Relaxed structures: I4/mcm Cr5B3(101) on Pnma Ni2Si(001)

3 cells of Cr5B3(101) on 5 of Ni2Si(001), with [1-1-1] along [1-10]; the film is strained by +1.7% and −1.8% in the plane and +0.2% along its normal. The learned potential PET-MAD placed the film on the substrate, for up to three pairs of terminations. DFT then relaxed up to 6 Å on each side of the interface, with the rest of the substrate held and the rest of the film rigid, and the same atoms of each slab alone.

The interface (45 B, 75 Cr, 80 Ni and 40 Si atoms), relaxed in r2SCAN+rVV10:
240
Lattice="3.698 4.9128 0 -11.094 9.8257 0 0 0 38.4" pbc="T T F"
Ni 0.925 1.606 6.744
Ni -6.471 6.518 6.744
Ni -2.773 6.518 6.744
Ni 0.925 6.518 6.744
Ni -6.471 11.431 6.744
Si -2.773 3.96 6.953
Si 0.925 3.96 6.953
Si -6.471 8.873 6.953
Si -2.773 8.873 6.953
Si -6.471 13.786 6.953
Ni -4.624 5.164 7.683
Ni -0.926 5.164 7.683
Ni 2.772 5.164 7.683
Ni -8.321 10.076 7.683
Ni -4.624 10.076 7.683
Ni -0.925 2.745 8.046
Ni -8.321 7.658 8.046
Ni -4.623 7.658 8.046
Ni -0.925 7.658 8.046
Ni -8.321 12.57 8.046
Si 0.926 1.534 8.912
Si -6.47 6.447 8.912
Si -2.772 6.447 8.912
Si 0.926 6.447 8.912
Si -6.47 11.36 8.912
Ni -2.774 4.099 9.252
Ni 0.924 4.099 9.252
Ni -10.17 9.011 9.252
Ni -6.472 9.011 9.252
Ni -2.774 9.011 9.252
Ni -0.923 0.856 10.084
Ni -4.621 5.769 10.084
Ni -0.923 5.769 10.084
Ni -8.319 10.681 10.084
Ni -4.621 10.681 10.084
Si -0.923 3.45 10.415
Si -8.319 8.362 10.415
Si -4.621 8.362 10.415
Si -0.923 8.362 10.415
Si -8.319 13.275 10.415
Ni 0.925 2.253 11.137
Ni -6.471 7.166 11.137
Ni -2.773 7.166 11.137
Ni 0.925 7.166 11.137
Ni -6.471 12.079 11.137
Ni -2.773 4.702 11.699
Ni 0.924 4.702 11.699
Ni -10.169 9.615 11.699
Ni -6.471 9.615 11.699
Ni -2.773 9.615 11.699
Si -0.924 1.026 12.346
Si -4.622 5.939 12.346
Si -0.925 5.939 12.346
Si -8.32 10.852 12.346
Si -4.622 10.852 12.346
Ni -0.924 3.296 12.726
Ni -8.32 8.209 12.726
Ni -4.622 8.209 12.726
Ni -0.924 8.209 12.726
Ni -8.32 13.122 12.726
Ni 0.925 1.616 13.563
Ni -6.471 6.529 13.563
Ni -2.773 6.529 13.563
Ni 0.924 6.529 13.563
Ni -6.471 11.442 13.563
Si -2.773 3.886 13.943
Si 0.924 3.886 13.943
Si -6.471 8.799 13.943
Si -2.773 8.799 13.943
Si -6.471 13.712 13.943
Ni -8.307 10.027 14.55
Ni -4.616 5.109 14.591
Ni -0.936 5.142 14.609
Ni 2.768 5.136 14.609
Ni -4.623 10.024 14.595
Ni -4.642 7.531 15.122
Ni -8.337 12.484 15.149
Ni -0.923 2.708 15.232
Ni -8.289 7.556 15.187
Ni -0.924 7.58 15.231
Si 0.929 1.39 15.795
Si -6.454 11.25 15.827
Si -6.51 6.311 15.871
Si -2.797 6.354 15.889
Si 0.921 6.381 15.854
Ni 0.881 4.166 16.239
Ni -2.757 8.946 16.201
Ni -6.476 8.979 16.242
Ni -6.41 13.858 16.155
Ni -2.808 4.106 16.302
Ni -8.3 10.681 16.98
Ni -0.881 0.941 17.085
Ni -4.685 5.69 17.083
Ni -0.966 5.808 17.141
Ni -4.678 10.582 17.11
Si -4.611 8.207 17.243
Si -8.291 13.397 17.241
Si -8.278 8.368 17.465
Si -0.882 3.504 17.579
Si -1.05 8.284 17.621
Ni 1.007 2.316 17.947
Ni 0.899 7.222 18.015
Ni -6.589 7.086 18.121
Ni -6.448 12.089 18.062
Ni -2.986 6.966 18.392
Ni -9.933 9.587 18.52
Ni -2.935 9.559 18.607
Ni 1.138 4.98 18.779
Ni -6.832 9.765 18.817
Ni -2.394 4.592 18.936
Si -4.547 5.337 19.334
Si -8.523 11.124 19.276
Si -0.477 1.048 19.397
Si -0.734 6.204 19.412
Ni -5.017 8.343 19.366
Si -4.823 10.807 19.413
Ni -8.122 13.341 19.435
Ni -8.199 8.114 20.034
Ni 0.389 3.159 20.222
Ni -1.854 8.189 20.21
B -10.011 9.272 20.502
B -1.283 4.391 20.571
B -3.675 9.326 20.552
Cr -1.956 2.268 20.709
Cr -6.69 11.901 20.75
Cr -4.131 7.062 20.924
B -6.306 7.411 20.86
B -8.836 12.288 21.027
B -0.246 7.371 21.07
Cr -3.332 4.454 21.426
Cr -5.768 9.399 21.448
Cr 0.499 5.37 21.499
Cr -8.112 10.267 21.529
Cr 2.765 4.517 21.558
Cr -5.641 5.416 21.556
Cr 0.648 1.247 21.808
Cr -1.843 6.186 21.804
Cr -4.205 11.114 21.776
B -7.445 8.264 22.006
B 1.134 3.329 22.111
B -1.293 8.285 22.152
Cr -5.874 13.386 22.434
Cr -0.966 3.58 22.484
Cr -3.407 8.489 22.517
B -1.348 1.403 22.766
B -3.771 6.255 22.849
B -6.223 11.193 22.776
Cr 0.393 7.328 23.091
Cr -5.759 7.369 23.055
Cr -8.225 12.235 23.064
B -0.636 5.484 23.393
B -9.259 10.388 23.395
B -3.086 10.423 23.417
Cr -4.889 4.674 23.836
Cr 1.282 4.665 23.815
Cr -7.345 9.575 23.786
Cr -8.022 7.247 23.943
Cr 0.587 2.306 23.952
Cr -1.874 7.223 23.965
Cr -2.554 4.861 24.096
Cr 3.605 4.868 24.081
Cr -5.016 9.795 24.076
B -0.62 4.059 24.524
B -9.25 8.97 24.509
B -3.085 8.984 24.54
Cr -1.691 2.223 24.835
Cr -4.164 7.149 24.847
Cr -6.618 12.051 24.824
B -3.679 3.261 25.144
B -6.143 8.184 25.124
B -8.609 13.084 25.131
Cr -8.977 10.893 25.446
Cr -6.512 5.994 25.46
Cr -0.343 5.981 25.452
B 0.006 1.308 25.769
B -2.459 6.221 25.769
B -4.925 11.133 25.769
Cr 0.522 3.345 26.209
Cr -8.106 8.258 26.209
Cr -1.943 8.258 26.209
Cr -1.787 4.204 26.33
Cr -4.252 9.117 26.33
Cr -6.718 14.029 26.33
Cr -4.093 5.062 26.451
Cr 2.071 5.062 26.451
Cr -6.558 9.975 26.451
B -1.113 2.187 26.892
B -3.578 7.1 26.892
B -6.044 12.013 26.892
Cr -5.689 7.351 27.194
Cr 0.474 7.351 27.194
Cr -8.154 12.264 27.194
B 0.121 5.152 27.509
B -8.508 10.065 27.509
B -2.345 10.065 27.509
Cr 0.6 1.27 27.822
Cr -1.866 6.183 27.822
Cr -4.331 11.096 27.822
B -2.946 4.357 28.142
B 3.217 4.357 28.142
B -5.412 9.27 28.142
Cr -0.995 3.553 28.551
Cr -3.461 8.466 28.551
Cr -5.926 13.379 28.551
Cr -4.166 6.089 28.724
Cr 1.997 6.089 28.724
Cr -6.632 11.002 28.724
Cr 1.315 3.773 28.851
Cr -7.313 8.686 28.851
Cr -1.15 8.686 28.851
B -2.914 2.946 29.255
B -5.379 7.859 29.255
B -7.844 12.772 29.255
Cr -6.426 6.009 29.525
Cr -0.263 6.009 29.525
Cr -8.892 10.922 29.525
B 0.192 2.149 29.824
B -2.273 7.062 29.824
B -4.739 11.975 29.824
Cr -2.561 4.872 30.184
Cr 3.603 4.872 30.184
Cr -5.026 9.785 30.184
Cr -1.757 2.24 30.823
B -4.664 5.075 30.76
B 1.5 5.075 30.76
Cr -4.222 7.152 30.823
B -7.129 9.988 30.76
Cr -6.687 12.065 30.823
Cr 1.988 2.955 31.023
Cr -0.304 4.013 31.012
Cr -6.64 7.868 31.023
Cr -0.477 7.868 31.023
Cr -8.932 8.926 31.012
Cr -2.769 8.926 31.012
B -5.863 5.988 31.622
B 0.3 5.988 31.622
B -8.328 10.9 31.622
Cr 0.686 1.283 31.71
Cr -1.779 6.196 31.71
Cr -4.244 11.109 31.71

The strained slab of I4/mcm Cr5B3(101) alone (45 B and 75 Cr atoms), relaxed in r2SCAN+rVV10:
120
Lattice="3.698 4.9128 0 -11.094 9.8257 0 0 0 25.6" pbc="T T F"
B -1.466 4.483 7.296
B -10.094 9.395 7.296
B -3.931 9.395 7.296
Cr -1.827 2.369 7.463
Cr -4.292 7.282 7.463
Cr -6.757 12.195 7.463
B -6.359 7.367 7.601
B -0.196 7.367 7.601
B -8.824 12.28 7.601
Cr -3.352 4.428 8.132
Cr 2.811 4.429 8.132
Cr -5.696 5.383 8.111
Cr 0.467 5.383 8.111
Cr -5.817 9.341 8.132
Cr -8.162 10.295 8.111
Cr 0.687 1.256 8.416
Cr -1.778 6.168 8.416
Cr -4.244 11.081 8.416
B 1.082 3.323 8.49
B -7.547 8.236 8.49
B -1.383 8.236 8.49
Cr -0.945 3.524 9.089
Cr -3.41 8.437 9.089
Cr -5.875 13.35 9.089
B -1.319 1.343 9.355
B -3.784 6.256 9.355
B -6.249 11.169 9.355
Cr -5.776 7.321 9.685
Cr 0.387 7.321 9.685
Cr -8.241 12.234 9.685
B -0.639 5.483 9.993
B -9.267 10.396 9.993
B -3.104 10.396 9.993
Cr -4.891 4.655 10.386
Cr 1.272 4.655 10.386
Cr -7.356 9.568 10.386
Cr 0.604 2.336 10.546
Cr -8.025 7.249 10.546
Cr -1.861 7.249 10.546
Cr -2.577 4.878 10.673
Cr 3.586 4.878 10.673
Cr -5.043 9.791 10.673
B -0.629 4.066 11.122
B -9.258 8.978 11.122
B -3.095 8.978 11.122
Cr -1.708 2.227 11.426
Cr -4.174 7.14 11.426
Cr -6.639 12.053 11.426
B -3.681 3.264 11.732
B -6.147 8.177 11.732
B -8.612 13.089 11.732
Cr -6.514 5.975 12.045
Cr -0.35 5.975 12.045
Cr -8.979 10.888 12.045
B 0 1.309 12.361
B -2.465 6.221 12.361
B -4.93 11.134 12.361
Cr 0.517 3.346 12.8
Cr -8.112 8.259 12.8
Cr -1.949 8.259 12.8
Cr -1.793 4.205 12.922
Cr -4.258 9.117 12.922
Cr -6.723 14.03 12.922
Cr -4.098 5.063 13.042
Cr 2.065 5.063 13.042
Cr -6.564 9.975 13.042
B -1.119 2.188 13.483
B -3.584 7.101 13.483
B -6.049 12.014 13.483
Cr -5.695 7.352 13.786
Cr 0.469 7.352 13.786
Cr -8.16 12.265 13.786
B 0.115 5.153 14.101
B -8.514 10.066 14.101
B -2.35 10.066 14.101
Cr 0.594 1.271 14.413
Cr -1.871 6.184 14.413
Cr -4.336 11.097 14.413
B -2.952 4.358 14.734
B 3.211 4.358 14.734
B -5.417 9.271 14.734
Cr -1.001 3.554 15.143
Cr -3.466 8.467 15.143
Cr -5.932 13.38 15.143
Cr -4.172 6.09 15.316
Cr 1.991 6.09 15.316
Cr -6.637 11.003 15.316
Cr 1.31 3.774 15.443
Cr -7.319 8.687 15.443
Cr -1.156 8.687 15.443
B -2.919 2.947 15.846
B -5.385 7.86 15.846
B -7.85 12.773 15.846
Cr -6.432 6.01 16.117
Cr -0.269 6.01 16.117
Cr -8.897 10.923 16.117
B 0.186 2.15 16.416
B -2.279 7.063 16.416
B -4.744 11.976 16.416
Cr -2.566 4.873 16.776
Cr 3.597 4.873 16.776
Cr -5.032 9.786 16.776
Cr -1.762 2.241 17.415
B -4.669 5.076 17.352
B 1.494 5.076 17.352
Cr -4.228 7.153 17.415
B -7.135 9.989 17.352
Cr -6.693 12.066 17.415
Cr 1.983 2.956 17.614
Cr -0.309 4.014 17.604
Cr -6.646 7.869 17.614
Cr -0.482 7.869 17.614
Cr -8.938 8.927 17.604
Cr -2.775 8.927 17.604
B -5.868 5.989 18.214
B 0.295 5.989 18.214
B -8.334 10.901 18.214
Cr 0.681 1.284 18.301
Cr -1.785 6.197 18.301
Cr -4.25 11.11 18.301

The interface (45 B, 75 Cr, 80 Ni and 40 Si atoms), relaxed in r2SCAN+rVV10:
240
Lattice="3.698 4.9128 0 -11.094 9.8257 0 0 0 38.4" pbc="T T F"
Ni -2.775 4.707 6.686
Ni 0.923 4.707 6.686
Ni -10.171 9.62 6.686
Ni -6.473 9.62 6.686
Ni -2.775 9.62 6.686
Si -0.926 0.964 7.169
Si -4.623 5.877 7.169
Si -0.926 5.877 7.169
Si -8.321 10.79 7.169
Si -4.623 10.79 7.169
Ni -0.927 3.278 7.548
Ni -8.323 8.191 7.548
Ni -4.625 8.191 7.548
Ni -0.927 8.191 7.548
Ni -8.323 13.104 7.548
Ni 0.923 1.688 8.343
Ni -6.473 6.601 8.343
Ni -2.775 6.601 8.343
Ni 0.923 6.601 8.343
Ni -6.473 11.514 8.343
Si -2.774 3.917 8.769
Si 0.924 3.917 8.769
Si -6.472 8.83 8.769
Si -2.774 8.83 8.769
Si -6.472 13.743 8.769
Ni -4.625 5.171 9.457
Ni -0.927 5.171 9.457
Ni 2.771 5.171 9.457
Ni -8.323 10.084 9.457
Ni -4.625 10.084 9.457
Ni -0.926 2.707 10.01
Ni -8.321 7.62 10.01
Ni -4.624 7.62 10.01
Ni -0.926 7.62 10.01
Ni -8.321 12.533 10.01
Si 0.924 1.476 10.648
Si -6.472 6.389 10.648
Si -2.774 6.389 10.648
Si 0.924 6.389 10.648
Si -6.472 11.302 10.648
Ni -2.775 4.104 11.041
Ni 0.923 4.104 11.041
Ni -10.171 9.017 11.041
Ni -6.473 9.017 11.041
Ni -2.775 9.017 11.041
Ni -0.924 0.84 11.875
Ni -4.622 5.753 11.875
Ni -0.924 5.753 11.875
Ni -8.32 10.666 11.875
Ni -4.622 10.666 11.875
Si -0.924 3.483 12.255
Si -8.32 8.396 12.255
Si -4.622 8.396 12.255
Si -0.924 8.396 12.255
Si -8.32 13.309 12.255
Ni 0.924 2.246 12.901
Ni -6.471 7.159 12.901
Ni -2.773 7.159 12.901
Ni 0.925 7.159 12.901
Ni -6.471 12.072 12.901
Ni -2.773 4.702 13.509
Ni 0.924 4.702 13.509
Ni -10.169 9.615 13.509
Ni -6.471 9.615 13.509
Ni -2.773 9.615 13.509
Si -0.924 1.026 14.156
Si -4.622 5.939 14.156
Si -0.925 5.939 14.156
Si -8.32 10.852 14.156
Si -4.622 10.852 14.156
Ni -8.338 8.193 14.541
Ni -0.902 8.201 14.544
Ni -8.312 13.136 14.539
Ni -0.93 3.314 14.558
Ni -4.616 8.207 14.554
Ni 0.932 1.701 15.286
Ni -2.763 6.616 15.335
Ni -6.496 6.47 15.388
Ni 0.931 6.527 15.395
Ni -6.467 11.443 15.412
Si -2.736 3.854 15.833
Si 0.941 3.956 15.769
Si -6.489 8.739 15.753
Si -2.777 8.844 15.806
Si -6.477 13.71 15.773
Ni -4.547 5.133 16.279
Ni -8.317 10.052 16.325
Ni -0.949 5.216 16.403
Ni 2.833 5.227 16.392
Ni -4.687 9.994 16.427
Ni -8.205 7.513 17.041
Ni -8.316 12.601 17.042
Ni -0.799 2.765 17.08
Ni -4.874 7.464 17.086
Ni -0.992 7.686 17.102
Si 0.949 1.359 17.429
Si -2.846 6.248 17.532
Si -6.569 6.025 17.659
Si 0.92 6.59 17.724
Si -6.468 11.395 17.767
Ni 1.058 4.448 17.946
Ni -6.582 9.173 18.021
Ni -2.682 4.041 18.134
Ni -3.091 8.715 18.13
Ni -9.934 8.846 18.053
Ni -4.82 5.12 18.714
Ni -8.505 10.743 18.735
Ni -0.94 5.829 18.897
Ni -0.333 0.623 19.077
Ni -4.685 10.641 19.075
Si -4.978 8.356 19.326
Si -1.28 2.71 19.381
Ni 0.977 2.702 19.425
Si -8.087 8.14 19.382
Si -7.931 13.117 19.389
Si -1.369 7.974 19.484
Ni -3.343 6.674 19.663
Ni -6.304 6.682 20.01
Ni 1.342 5.602 20.272
Ni -6.905 10.413 20.314
B -8.789 11.558 20.62
B -4.75 5.452 20.704
B -0.261 6.705 20.688
Cr -3.096 9.213 20.789
Cr -9.474 9.435 20.77
Cr -0.807 4.481 20.877
B 3.233 4.75 21.021
B -2.923 4.86 20.988
B -5.179 9.679 21.026
Cr 0.144 1.826 21.524
Cr -4.729 11.704 21.525
Cr -2.164 2.814 21.64
Cr -4.575 7.638 21.63
Cr -7.048 12.585 21.632
Cr -2.182 6.723 21.741
Cr 1.692 3.53 21.847
Cr -6.899 8.452 21.829
Cr -0.714 8.522 21.866
B 2.174 5.634 22.163
B -3.93 5.664 22.249
B -6.36 10.539 22.191
Cr -6.053 5.826 22.516
Cr -8.522 10.762 22.543
Cr 0.089 5.857 22.58
B -8.898 8.584 22.802
B -0.27 3.644 22.858
B -2.705 8.567 22.877
Cr -4.681 9.588 23.125
Cr -7.193 14.54 23.12
Cr -2.254 4.717 23.176
B -5.749 7.761 23.451
B 0.414 7.78 23.507
B -8.221 12.684 23.461
Cr -1.368 2.037 23.888
Cr -3.837 6.975 23.93
Cr -6.29 11.87 23.884
Cr 1.642 4.595 24.024
Cr -6.978 9.515 24.012
Cr -4.513 4.613 24.059
Cr -7.674 7.157 24.134
Cr 0.957 2.246 24.151
Cr -1.497 7.168 24.191
B -5.745 6.344 24.583
B 0.433 6.348 24.607
B -8.198 11.258 24.591
Cr -0.643 4.517 24.908
Cr -9.27 9.422 24.89
Cr -3.104 9.43 24.909
B -0.16 0.633 25.202
B -2.624 5.553 25.226
B -5.089 10.458 25.198
Cr -2.985 3.352 25.541
Cr -5.464 8.267 25.513
Cr -7.918 13.179 25.517
B 1.057 3.595 25.843
B -7.571 8.507 25.843
B -1.408 8.507 25.843
Cr -4.589 5.632 26.282
Cr 1.574 5.632 26.282
Cr -7.055 10.544 26.282
Cr -6.899 6.49 26.404
Cr -0.736 6.49 26.404
Cr -9.364 11.403 26.404
Cr -0.576 2.436 26.524
Cr -3.041 7.348 26.524
Cr -5.507 12.261 26.524
B -0.062 4.474 26.965
B -8.69 9.387 26.965
B -2.527 9.387 26.965
Cr -2.172 4.725 27.267
Cr -10.801 9.638 27.267
Cr -4.638 9.638 27.267
B -2.526 2.526 27.582
B -4.991 7.439 27.582
B -7.457 12.352 27.582
Cr 1.651 3.557 27.895
Cr -6.977 8.47 27.895
Cr -0.814 8.47 27.895
B 0.57 1.732 28.215
B -1.895 6.644 28.215
B -4.36 11.557 28.215
Cr -6.107 5.84 28.624
Cr 0.056 5.84 28.624
Cr -8.573 10.753 28.624
Cr -0.649 3.463 28.797
Cr -9.278 8.376 28.797
Cr -3.115 8.376 28.797
Cr -3.797 6.06 28.924
Cr 2.367 6.06 28.924
Cr -6.262 10.973 28.924
B -1.862 5.233 29.328
B -10.491 10.146 29.328
B -4.328 10.146 29.328
Cr -2.909 3.383 29.598
Cr -5.375 8.296 29.598
Cr -7.84 13.209 29.598
B -4.92 4.436 29.897
B 1.244 4.436 29.897
B -7.385 9.349 29.897
Cr 0.956 2.246 30.257
Cr -7.672 7.158 30.257
Cr -1.509 7.159 30.257
B -1.147 2.449 30.833
B -3.612 7.362 30.833
B -6.077 12.274 30.833
Cr -0.705 4.527 30.896
Cr -9.334 9.439 30.896
Cr -3.171 9.439 30.896
Cr -3.123 5.242 31.096
Cr 3.04 5.242 31.096
Cr -5.415 6.3 31.085
Cr 0.748 6.3 31.085
Cr -5.589 10.155 31.096
Cr -7.881 11.212 31.085
B -2.346 3.362 31.696
B -4.811 8.274 31.696
B -7.277 13.187 31.696
Cr 1.738 3.57 31.783
Cr -6.891 8.483 31.783
Cr -0.728 8.483 31.783

The interface (45 B, 75 Cr, 80 Ni and 40 Si atoms), relaxed in r2SCAN+rVV10:
240
Lattice="3.698 4.9128 0 -11.094 9.8257 0 0 0 38.4" pbc="T T F"
Ni 0.925 1.606 6.634
Ni -6.471 6.518 6.634
Ni -2.773 6.518 6.634
Ni 0.925 6.518 6.634
Ni -6.471 11.431 6.634
Si -2.773 3.96 6.843
Si 0.925 3.96 6.843
Si -6.471 8.873 6.843
Si -2.773 8.873 6.843
Si -6.471 13.786 6.843
Ni -4.624 5.164 7.572
Ni -0.926 5.164 7.572
Ni 2.772 5.164 7.572
Ni -8.321 10.076 7.572
Ni -4.624 10.076 7.572
Ni -0.925 2.745 7.936
Ni -8.321 7.658 7.936
Ni -4.623 7.658 7.936
Ni -0.925 7.658 7.936
Ni -8.321 12.57 7.936
Si 0.926 1.534 8.802
Si -6.47 6.447 8.802
Si -2.772 6.447 8.802
Si 0.926 6.447 8.802
Si -6.47 11.36 8.802
Ni -2.774 4.099 9.142
Ni 0.924 4.099 9.142
Ni -10.17 9.011 9.142
Ni -6.472 9.011 9.142
Ni -2.774 9.011 9.142
Ni -0.923 0.856 9.974
Ni -4.621 5.769 9.974
Ni -0.923 5.769 9.974
Ni -8.319 10.681 9.974
Ni -4.621 10.681 9.974
Si -0.923 3.45 10.305
Si -8.319 8.362 10.305
Si -4.621 8.362 10.305
Si -0.923 8.362 10.305
Si -8.319 13.275 10.305
Ni 0.925 2.253 11.027
Ni -6.471 7.166 11.027
Ni -2.773 7.166 11.027
Ni 0.925 7.166 11.027
Ni -6.471 12.079 11.027
Ni -2.773 4.702 11.589
Ni 0.924 4.702 11.589
Ni -10.169 9.615 11.589
Ni -6.471 9.615 11.589
Ni -2.773 9.615 11.589
Si -0.924 1.026 12.236
Si -4.622 5.939 12.236
Si -0.925 5.939 12.236
Si -8.32 10.852 12.236
Si -4.622 10.852 12.236
Ni -0.924 3.296 12.616
Ni -8.32 8.209 12.616
Ni -4.622 8.209 12.616
Ni -0.924 8.209 12.616
Ni -8.32 13.122 12.616
Ni 0.925 1.616 13.453
Ni -6.471 6.529 13.453
Ni -2.773 6.529 13.453
Ni 0.924 6.529 13.453
Ni -6.471 11.442 13.453
Si -2.773 3.886 13.833
Si 0.924 3.886 13.833
Si -6.471 8.799 13.833
Si -2.773 8.799 13.833
Si -6.471 13.712 13.833
Ni -4.623 5.112 14.447
Ni -0.915 5.12 14.501
Ni 2.777 5.106 14.461
Ni -8.323 10.041 14.488
Ni -4.624 10.034 14.464
Ni -0.93 2.617 14.984
Ni -4.62 7.573 15.03
Ni -8.319 7.579 15.086
Ni -0.909 7.567 15.105
Ni -8.304 12.493 15.095
Si 0.944 1.442 15.745
Si -6.497 6.311 15.692
Si -2.717 6.328 15.732
Si 0.901 6.309 15.77
Si -6.462 11.287 15.764
Ni -2.786 4.074 16.111
Ni -6.472 9.007 16.125
Ni -2.777 8.972 16.138
Ni -6.469 13.895 16.15
Ni 0.977 4.044 16.15
Ni -4.614 5.795 16.844
Ni -0.902 0.807 16.925
Ni -4.65 10.653 16.936
Ni -8.286 10.698 16.97
Si -0.917 3.278 17.089
Ni -0.908 5.587 17.074
Si -4.637 8.216 17.262
Si -8.311 8.385 17.302
Si -0.937 8.417 17.327
Si -8.282 13.258 17.403
Ni -6.514 7.04 17.919
Ni 0.935 2.197 18.049
Ni -2.708 7.081 17.96
Ni 0.864 7.123 17.993
Ni -6.413 11.995 18.208
Ni -2.988 4.737 18.605
Ni -6.018 9.483 18.644
Ni -10.024 9.574 18.638
Ni 0.995 4.753 18.692
Ni -3.287 9.378 18.693
Si -4.963 5.766 19.042
Si -0.833 1.087 19.168
Ni -0.968 3.494 19.224
Si -8.093 10.776 19.271
Si -1.026 6.058 19.383
Ni -8.005 8.346 19.537
Si -4.499 11.097 19.451
Ni -1.234 8.317 19.562
Ni -8.385 12.991 19.645
B -4.675 9.124 20.309
Ni -5.731 7.414 20.356
B -2.374 4.19 20.457
B -7.141 14.22 20.451
Cr -3.278 7.446 20.721
Cr -6.633 9.861 21.046
Cr -6.187 12.229 20.976
Cr -4.113 5.163 21.122
Cr -2.756 9.805 21.137
Cr -1.197 2.399 21.182
Cr -0.269 4.779 21.244
Cr 1.964 4.998 21.17
Cr -9.004 9.751 21.263
B -2.165 5.708 21.491
B -4.738 10.578 21.51
B 0.21 0.816 21.567
Cr 1.287 2.563 21.94
Cr -7.461 7.494 21.912
Cr -1.096 7.509 21.881
B -5.418 6.487 22.249
B 0.781 6.443 22.313
B -7.87 11.33 22.271
Cr -2.499 3.776 22.55
Cr -4.951 8.651 22.466
Cr -7.49 13.54 22.489
B -2.842 8.391 22.718
B -9.108 8.365 22.822
B -0.399 3.467 22.858
Cr -3.376 6.408 23.219
Cr -0.926 1.45 23.343
Cr -5.883 11.249 23.254
Cr -1.078 5.53 23.391
Cr -9.737 10.409 23.421
Cr -3.551 10.426 23.354
Cr -4.94 4.669 23.525
Cr -7.427 9.53 23.543
Cr 1.22 4.656 23.57
B -1.745 7.551 23.913
B 0.718 2.613 23.97
B -7.949 7.509 23.953
Cr -5.819 7.283 24.253
Cr 0.35 7.306 24.296
Cr -8.281 12.176 24.283
B 3.179 4.543 24.59
B -2.986 4.588 24.58
B -5.444 9.463 24.56
Cr -0.99 3.548 24.918
Cr -3.455 8.45 24.857
Cr -5.939 13.352 24.906
B 0.064 5.378 25.22
B -8.56 10.27 25.217
B -2.396 10.281 25.194
Cr -1.876 6.19 25.638
Cr -4.336 11.08 25.634
Cr 0.597 1.258 25.658
Cr 1.285 3.627 25.772
Cr -7.343 8.54 25.772
Cr -1.18 8.54 25.772
Cr -4.184 5.982 25.892
Cr 1.979 5.982 25.892
Cr -6.649 10.895 25.892
B -6.126 6.795 26.335
B 0.037 6.795 26.335
B -8.591 11.708 26.335
Cr -2.592 3.714 26.642
Cr -5.057 8.627 26.642
Cr -7.523 13.54 26.642
B -0.612 2.676 26.96
B -3.077 7.589 26.96
B -5.542 12.502 26.96
Cr -0.258 4.878 27.264
Cr -8.887 9.79 27.264
Cr -2.723 9.79 27.264
B -4.293 4.638 27.566
B 1.871 4.638 27.566
B -6.758 9.551 27.566
Cr 1.346 2.6 28.013
Cr -7.283 7.513 28.013
Cr -1.119 7.513 28.013
Cr -4.975 6.656 28.131
Cr 1.188 6.656 28.131
Cr -7.441 11.569 28.131
Cr -0.195 0.875 28.279
Cr -2.661 5.788 28.279
Cr -5.126 10.701 28.279
B -3.174 3.764 28.712
B -5.64 8.677 28.712
B -8.105 13.589 28.712
Cr -1.078 3.492 28.998
Cr -3.543 8.405 28.998
Cr -6.008 13.318 28.998
B -0.748 5.706 29.337
B -9.377 10.618 29.337
B -3.213 10.618 29.337
Cr -4.951 4.685 29.562
Cr 1.212 4.685 29.562
Cr -7.416 9.598 29.562
B -1.333 1.582 29.942
B -3.799 6.495 29.942
B -6.264 11.408 29.942
Cr -5.759 7.295 30.374
Cr 0.404 7.295 30.374
Cr -8.224 12.208 30.374
Cr 0.557 2.244 30.612
Cr -2.63 4.735 30.625
Cr 3.533 4.735 30.625
Cr -8.072 7.157 30.612
Cr -1.908 7.157 30.612
Cr -5.095 9.648 30.625
B -1.377 2.975 31.103
B -3.843 7.888 31.103
B -6.308 12.801 31.103
Cr -0.201 4.747 31.243
Cr -8.829 9.66 31.243
Cr -2.666 9.66 31.243
B 1.72 3.829 31.482
B -6.909 8.742 31.482
B -0.745 8.742 31.482
Cr -4.233 5.867 31.825
Cr 1.93 5.867 31.825
Cr -6.699 10.779 31.825
